Relaxed point defects in Al5Mo7N14 (C2221)

Each is one defect in a periodic cell, named by the atoms that it adds and removes. Nearby atoms may have rearranged, and its site needn't be the most stable one. Unless it was free, the lattice is the bulk crystal's, which may come from another functional.

O in place of one N atom (Al20Mo28N55O), relaxed in r2SCAN:
104
Lattice="0 -9.8513 0 9.9592 -2.4628 0 0 4.9256 10.1599" pbc="T T T"
Al 2.845 -9.845 0.003
Al 1.329 -7.372 0.011
Al 4.355 -7.378 0.003
Al 2.838 -4.92 0.015
Al 8.533 -4.948 0.03
Al 1.337 -2.457 0.012
Al 4.354 -2.463 0.008
Al 7.137 -2.493 0.009
O 8.388 -8.41 0.985
N 2.845 -8.215 1.147
N 7.178 -10.764 1.223
N 9.945 -10.558 1.231
N 5.693 -8.13 1.206
N 1.515 -5.788 1.197
N 4.224 -5.783 1.232
N 2.841 -3.29 1.154
N 8.469 -3.319 1.222
N 0.005 -3.191 1.211
N 5.695 -3.211 1.22
N 1.517 -0.861 1.223
N 4.214 -0.861 1.228
N 7.255 -5.856 1.272
Mo 7.071 -9.078 2.476
Mo 4.283 -9.018 2.52
Mo 9.951 -8.936 2.537
Mo 1.363 -4.121 2.541
Mo 4.287 -4.096 2.526
Mo 7.099 -4.134 2.515
Mo 0.01 -1.567 2.549
Mo 1.399 0.806 2.524
Mo 2.88 -6.596 2.576
Mo 5.704 -6.572 2.558
Mo 2.875 -1.667 2.584
Mo 8.573 -1.657 2.56
Mo 5.686 -1.634 2.557
Mo 8.651 -6.552 2.665
N 5.755 -8.254 3.847
N 2.78 -8.272 3.851
N 8.449 -8.251 3.863
N 1.496 -5.79 3.879
N 4.274 -5.668 3.859
N 2.779 -3.35 3.854
N 5.75 -3.317 3.853
N 8.451 -3.312 3.862
N 0.034 -3.142 3.912
N 1.504 -0.841 3.87
N 7.123 -0.825 3.938
N 4.275 -0.734 3.864
N 0.016 1.755 3.854
N 7.109 -5.737 3.983
Al 1.44 -7.381 5.072
Al 7.117 -7.385 5.075
Al 2.815 -4.922 5.071
Al 5.608 -4.932 5.075
Al 8.619 -4.906 5.089
Al 7.113 -2.455 5.079
Al 1.451 -2.449 5.081
Al 2.819 0.011 5.078
Al 5.608 0.004 5.079
Al 8.629 0.016 5.067
N 7.119 -4.087 6.232
N 7.118 0.833 6.235
N 0.012 -6.653 6.31
N 2.773 -6.494 6.312
N 5.741 -6.534 6.317
N 8.452 -6.52 6.312
N 4.268 -4.187 6.295
N 1.496 -4.062 6.297
N 0.014 -1.721 6.316
N 2.775 -1.565 6.309
N 5.749 -1.597 6.311
N 8.452 -1.586 6.308
N 4.269 0.743 6.297
N 1.493 0.865 6.297
Mo 8.57 -8.191 7.607
Mo 4.276 -5.755 7.639
Mo 1.39 -5.719 7.639
Mo 0.004 -3.335 7.616
Mo 5.68 -3.291 7.597
Mo 8.569 -3.258 7.601
Mo 2.872 -3.249 7.581
Mo 1.393 -0.794 7.641
Mo 4.278 -0.826 7.638
Mo 0.001 1.594 7.622
Mo 5.681 1.631 7.606
Mo 2.871 1.677 7.581
Mo 7.085 -5.72 7.655
Mo 7.091 -0.789 7.664
N 5.691 -6.651 8.945
N 8.464 -6.546 8.939
N 9.95 -4.199 8.925
N 4.213 -4.061 8.929
N 1.509 -4.048 8.936
N 7.17 -4.041 8.903
N 5.695 -1.723 8.947
N 8.47 -1.609 8.947
N 9.948 0.733 8.935
N 1.509 0.875 8.931
N 4.21 0.863 8.933
N 7.19 0.882 8.939
N 2.844 -1.627 9.01
N 2.841 3.299 9.013
Al 8.509 -5.002 10.117
Al 7.142 -2.471 10.151
